Relaxed structures from a DFT study of Hf(OiPr)4 adsorbed on TiN(111), with a full layer of O in the places of the next N

They can include metastable forms and reference structures, such as a clean host or a free molecule. Learned potentials proposed many of the starting structures, and made any amorphous part.

A slab (C12H28HfN57O42Ti76), relaxed in rev-vdW-DF2 with the first 76 atoms held:
216
Lattice="13.0385 0 0 -6.5193 11.2917 0 0 0 33.0462" pbc="T T F"
O 1.715 0.198 5.007
O 6.863 0.792 5.007
O 12.009 1.387 5.007
O 4.118 1.981 5.007
O 9.264 2.576 5.007
O 1.373 3.169 5.007
O 6.519 3.764 5.007
O -1.373 4.358 5.007
O 3.774 4.953 5.007
O 8.921 5.547 5.007
O 1.029 6.142 5.007
O 6.177 6.735 5.007
O -1.715 7.329 5.007
O 3.431 7.924 5.007
O -4.46 8.518 5.007
O 0.686 9.113 5.007
O 5.833 9.707 5.007
O -2.059 10.301 5.007
O 3.088 10.895 5.007
Ti 3.431 0.397 5.958
Ti 8.578 0.99 5.958
Ti 0.686 1.585 5.958
Ti 5.833 2.179 5.958
Ti 10.979 2.773 5.958
Ti 3.088 3.368 5.958
Ti 8.234 3.962 5.958
Ti 0.344 4.556 5.958
Ti 5.49 5.15 5.958
Ti -2.401 5.745 5.958
Ti 2.745 6.339 5.958
Ti 7.892 6.934 5.958
Ti 0 7.527 5.958
Ti 5.147 8.122 5.958
Ti -2.745 8.716 5.958
Ti 2.401 9.311 5.958
Ti -5.49 9.905 5.958
Ti -0.344 10.5 5.958
Ti 4.804 11.094 5.958
N 0 0 7.18
N 5.147 0.595 7.18
N 10.293 1.189 7.18
N 2.401 1.782 7.18
N 7.549 2.377 7.18
N -0.344 2.971 7.18
N 4.804 3.566 7.18
N 9.951 4.16 7.18
N 2.059 4.755 7.18
N 7.205 5.348 7.18
N -0.686 5.943 7.18
N 4.46 6.537 7.18
N -3.431 7.132 7.18
N 1.715 7.726 7.18
N 6.863 8.321 7.18
N -1.029 8.915 7.18
N 4.118 9.508 7.18
N -3.774 10.103 7.18
N 1.373 10.697 7.18
Ti 1.715 0.198 8.401
Ti 6.863 0.792 8.401
Ti 12.009 1.387 8.401
Ti 4.118 1.981 8.401
Ti 9.264 2.576 8.401
Ti 1.373 3.169 8.401
Ti 6.519 3.764 8.401
Ti -1.373 4.358 8.401
Ti 3.774 4.953 8.401
Ti 8.921 5.547 8.401
Ti 1.029 6.142 8.401
Ti 6.177 6.735 8.401
Ti -1.715 7.329 8.401
Ti 3.431 7.924 8.401
Ti -4.46 8.518 8.401
Ti 0.686 9.113 8.401
Ti 5.833 9.707 8.401
Ti -2.059 10.301 8.401
Ti 3.088 10.895 8.401
N 3.436 0.398 9.626
N 8.573 0.984 9.624
N 0.688 1.586 9.629
N 5.831 2.17 9.621
N 10.975 2.766 9.621
N 3.086 3.367 9.623
N 8.242 3.977 9.608
N 0.345 4.558 9.623
N 5.493 5.145 9.629
N -2.4 5.745 9.616
N 2.76 6.324 9.614
N 7.897 6.936 9.623
N -0.003 7.536 9.621
N 5.145 8.126 9.628
N -2.737 8.725 9.619
N 2.393 9.312 9.623
N -5.507 9.901 9.611
N -0.343 10.498 9.618
N 4.802 11.091 9.622
Ti 10.281 1.172 10.84
Ti 2.414 1.779 10.847
Ti 7.559 2.413 10.789
Ti -0.351 2.98 10.828
Ti 4.808 3.542 10.837
Ti 9.956 4.17 10.835
Ti 2.059 4.748 10.847
Ti 7.216 5.358 10.844
Ti -0.685 5.956 10.834
Ti 4.47 6.535 10.829
Ti -3.411 7.152 10.821
Ti 1.735 7.686 10.799
Ti 6.867 8.31 10.845
Ti 4.09 9.513 10.839
Ti -3.815 10.098 10.802
Ti 6.511 11.289 10.828
Ti 5.171 0.561 10.88
Ti -1.014 8.952 10.878
Ti 1.334 10.69 10.882
N 6.884 0.843 12.021
N -1.713 7.332 12.046
N 0.711 9.077 12.03
N -2.095 10.298 12.031
N 1.712 0.189 12.071
N 12.006 1.383 12.077
N 4.114 1.984 12.075
N 9.254 2.574 12.064
N 1.372 3.169 12.086
N 6.527 3.758 12.072
N -1.363 4.343 12.065
N 3.778 4.944 12.081
N 8.912 5.551 12.063
N 1.032 6.141 12.071
N 6.179 6.735 12.088
N 3.431 7.913 12.07
N -4.461 8.52 12.072
N 5.827 9.704 12.079
N 3.089 10.89 12.071
Ti 3.478 0.361 13.245
Ti 8.529 0.96 13.236
Ti 5.849 2.128 13.245
Ti -2.411 5.716 13.22
Ti 0.027 7.553 13.209
Ti -2.735 8.755 13.201
Ti 2.354 9.315 13.246
Ti 0.698 1.59 13.32
Ti 10.977 2.754 13.332
Ti 8.215 3.91 13.347
Ti 0.321 4.565 13.313
Ti 5.489 5.147 13.318
Ti 2.727 6.364 13.337
Ti 7.922 6.919 13.32
Ti 5.162 8.125 13.339
Ti 4.775 11.082 13.35
Ti 3.104 3.35 13.377
Ti -5.452 9.917 13.351
O 10.287 1.187 14.249
O 9.939 4.146 14.227
O 4.112 9.498 14.249
O -3.761 10.098 14.249
O 2.402 1.778 14.251
O 7.544 2.361 14.273
O -0.358 2.97 14.263
O 4.808 3.562 14.253
O 2.06 4.755 14.258
O 7.222 5.338 14.259
O -0.748 5.997 14.317
O 4.458 6.536 14.26
O -3.338 7.128 14.329
O 1.707 7.731 14.251
O 6.874 8.322 14.26
O 6.513 11.283 14.254
O 5.15 0.583 14.363
O 1.357 10.687 14.359
O -1.091 8.776 14.489
Ti -0.354 10.468 15.024
Hf -1.818 7.167 16.114
H 1.627 6.218 16.448
H 8.296 1.291 16.714
H 9.816 3.65 16.663
H 7.865 5.219 16.7
H 2.24 8.607 16.747
H -3.49 11.163 16.724
O -0.231 10.711 16.758
O -2.547 5.562 16.852
O -0.061 7.287 16.902
O -2.756 8.604 16.988
H -4.942 10.162 16.965
H 5.901 2.07 17.104
C 1.203 6.785 17.299
C 9.78 4.472 17.404
H 2.324 11.02 17.39
C -4.051 10.575 17.464
C 8.224 0.616 17.581
C 8.324 4.865 17.634
C 2.134 7.948 17.62
C 6.775 0.229 17.841
H 3.134 7.58 17.895
C 5.856 1.432 18.001
H 7.746 4.002 17.998
C -3.197 9.446 18.032
H 4.815 1.116 18.155
H 0.37 5.002 18.204
H -4.382 11.25 18.268
H 8.261 5.668 18.384
H 8.63 1.139 18.46
H -1.539 3.696 18.479
C 1.032 5.835 18.479
H 1.73 8.534 18.462
H -2.297 9.882 18.512
H 8.182 8.185 18.613
C 10.468 4.013 18.685
H 0.194 10.873 18.735
H 2.003 5.421 18.787
H 6.17 2.031 18.869
H 9.928 3.165 19.132
C -3.955 8.623 19.069
H 0.587 6.366 19.335
H -2.545 4.835 19.418
H -3.324 7.807 19.45
H -4.262 9.252 19.918

A slab (C12H28HfN57O42Ti76), relaxed in vdW-DF2 with the first 76 atoms held:
216
Lattice="13.3432 0 0 -6.6716 11.5556 0 0 0 33.8184" pbc="T T F"
O 1.756 0.203 5.124
O 7.023 0.811 5.124
O 12.289 1.419 5.124
O 4.214 2.027 5.124
O 9.48 2.636 5.124
O 1.405 3.243 5.124
O 6.671 3.852 5.124
O -1.405 4.46 5.124
O 3.862 5.069 5.124
O 9.13 5.676 5.124
O 1.054 6.285 5.124
O 6.321 6.893 5.124
O -1.756 7.5 5.124
O 3.511 8.109 5.124
O -4.564 8.717 5.124
O 0.702 9.326 5.124
O 5.97 9.933 5.124
O -2.107 10.542 5.124
O 3.16 11.15 5.124
Ti 3.511 0.406 6.098
Ti 8.778 1.014 6.098
Ti 0.702 1.622 6.098
Ti 5.97 2.23 6.098
Ti 11.236 2.838 6.098
Ti 3.16 3.446 6.098
Ti 8.427 4.055 6.098
Ti 0.351 4.663 6.098
Ti 5.618 5.271 6.098
Ti -2.457 5.879 6.098
Ti 2.809 6.487 6.098
Ti 8.076 7.096 6.098
Ti 0 7.703 6.098
Ti 5.267 8.312 6.098
Ti -2.809 8.92 6.098
Ti 2.458 9.529 6.098
Ti -5.618 10.136 6.098
Ti -0.352 10.745 6.098
Ti 4.916 11.353 6.098
N 0 0 7.348
N 5.268 0.609 7.348
N 10.534 1.216 7.348
N 2.458 1.824 7.348
N 7.725 2.433 7.348
N -0.352 3.041 7.348
N 4.916 3.649 7.348
N 10.183 4.257 7.348
N 2.107 4.866 7.348
N 7.373 5.473 7.348
N -0.702 6.082 7.348
N 4.564 6.69 7.348
N -3.511 7.299 7.348
N 1.756 7.906 7.348
N 7.023 8.515 7.348
N -1.054 9.123 7.348
N 4.214 9.73 7.348
N -3.862 10.339 7.348
N 1.405 10.947 7.348
Ti 1.756 0.203 8.597
Ti 7.023 0.811 8.597
Ti 12.289 1.419 8.597
Ti 4.214 2.027 8.597
Ti 9.48 2.636 8.597
Ti 1.405 3.243 8.597
Ti 6.671 3.852 8.597
Ti -1.405 4.46 8.597
Ti 3.862 5.069 8.597
Ti 9.13 5.676 8.597
Ti 1.054 6.285 8.597
Ti 6.321 6.893 8.597
Ti -1.756 7.5 8.597
Ti 3.511 8.109 8.597
Ti -4.564 8.717 8.597
Ti 0.702 9.326 8.597
Ti 5.97 9.933 8.597
Ti -2.107 10.542 8.597
Ti 3.16 11.15 8.597
N 5.968 2.221 9.847
N 11.228 2.83 9.846
N 3.159 3.446 9.848
N 8.434 4.072 9.834
N -2.456 5.88 9.84
N 2.824 6.468 9.84
N 8.082 7.101 9.849
N -0.002 7.713 9.842
N -2.803 8.934 9.842
N 2.449 9.528 9.846
N -5.639 10.131 9.837
N -0.35 10.743 9.839
N 4.912 11.351 9.848
N 3.515 0.41 9.851
N 8.775 1.009 9.851
N 0.704 1.624 9.858
N 0.355 4.668 9.85
N 5.622 5.263 9.857
N 5.263 8.318 9.855
Ti 7.735 2.48 11.039
Ti 1.779 7.858 11.045
Ti 5.304 0.561 11.142
Ti 10.52 1.197 11.101
Ti 2.475 1.823 11.105
Ti -0.368 3.06 11.071
Ti 4.92 3.614 11.093
Ti 10.192 4.274 11.087
Ti 2.112 4.849 11.113
Ti 7.388 5.494 11.109
Ti -0.701 6.107 11.081
Ti 4.576 6.689 11.075
Ti -3.48 7.333 11.059
Ti 7.022 8.498 11.108
Ti -1.035 9.177 11.146
Ti 4.172 9.741 11.095
Ti -3.919 10.344 11.052
Ti 1.352 10.938 11.149
Ti 6.656 11.553 11.083
N 7.05 0.875 12.288
N 9.464 2.637 12.346
N -1.393 4.449 12.344
N 9.125 5.695 12.338
N -1.754 7.506 12.321
N 3.508 8.091 12.348
N 0.737 9.275 12.296
N -2.161 10.538 12.296
N 1.749 0.186 12.352
N 12.282 1.421 12.355
N 4.208 2.031 12.358
N 1.404 3.243 12.365
N 6.689 3.842 12.355
N 3.868 5.055 12.359
N 1.055 6.287 12.353
N 6.322 6.893 12.368
N -4.562 8.721 12.356
N 5.956 9.934 12.357
N 3.16 11.143 12.354
Ti 3.575 0.371 13.544
Ti 8.716 0.954 13.54
Ti 5.976 2.159 13.545
Ti -2.476 5.841 13.523
Ti 0.021 7.74 13.51
Ti -2.79 8.961 13.501
Ti 0.712 1.635 13.599
Ti 0.31 4.678 13.629
Ti 5.619 5.276 13.6
Ti 8.117 7.071 13.649
Ti 5.293 8.3 13.644
Ti 2.397 9.544 13.553
Ti 11.237 2.8 13.668
Ti 8.389 3.966 13.708
Ti 2.788 6.533 13.683
Ti -5.564 10.158 13.714
Ti 4.885 11.316 13.699
Ti 3.181 3.431 13.766
O 10.165 4.236 14.528
O 10.533 1.21 14.559
O 2.46 1.831 14.562
O 7.719 2.411 14.597
O -0.375 3.045 14.572
O 4.911 3.641 14.567
O 2.113 4.866 14.572
O 7.407 5.457 14.569
O -0.773 6.148 14.626
O 4.553 6.687 14.57
O -3.402 7.294 14.642
O 1.747 7.905 14.565
O 7.042 8.526 14.569
O 4.209 9.719 14.56
O -3.855 10.338 14.565
O 6.662 11.541 14.565
O 5.283 0.571 14.678
O 1.363 10.927 14.684
O -1.111 9 14.822
Ti -0.369 10.713 15.389
Hf -1.855 7.327 16.486
H 1.658 6.458 16.925
H 10.179 3.736 17.04
H 8.332 1.409 17.104
H 8.15 5.2 17.056
H 2.199 8.882 17.087
O -0.271 10.984 17.15
H -3.74 11.28 17.128
O -2.571 5.683 17.222
H 5.854 2.101 17.35
O -0.081 7.492 17.294
O -2.846 8.761 17.366
H -5.122 10.213 17.411
C 1.217 7.053 17.735
C 10.096 4.544 17.777
C -4.249 10.675 17.881
H 2.238 11.482 17.896
C 8.25 0.789 18.001
C 8.611 4.878 17.992
C 2.107 8.279 17.992
C 6.798 0.345 18.222
C 5.803 1.512 18.269
H 3.109 7.966 18.297
H 4.782 1.147 18.395
H 8.071 3.999 18.356
C -3.312 9.592 18.439
H 8.505 5.68 18.728
H -4.592 11.333 18.684
H 0.436 5.301 18.753
H 1.675 8.898 18.785
H 8.585 1.378 18.858
H -1.493 3.875 18.872
H -2.429 10.075 18.884
C 1.064 6.164 18.978
H 6.043 2.166 19.111
C 10.804 4.114 19.071
H 8.473 8.223 19.079
H 0.053 11.303 19.136
H 2.041 5.804 19.312
H 10.323 3.226 19.492
C -3.994 8.721 19.505
H -2.579 4.917 19.812
H 0.601 6.728 19.792
H -3.305 7.956 19.872
H -4.317 9.332 20.353
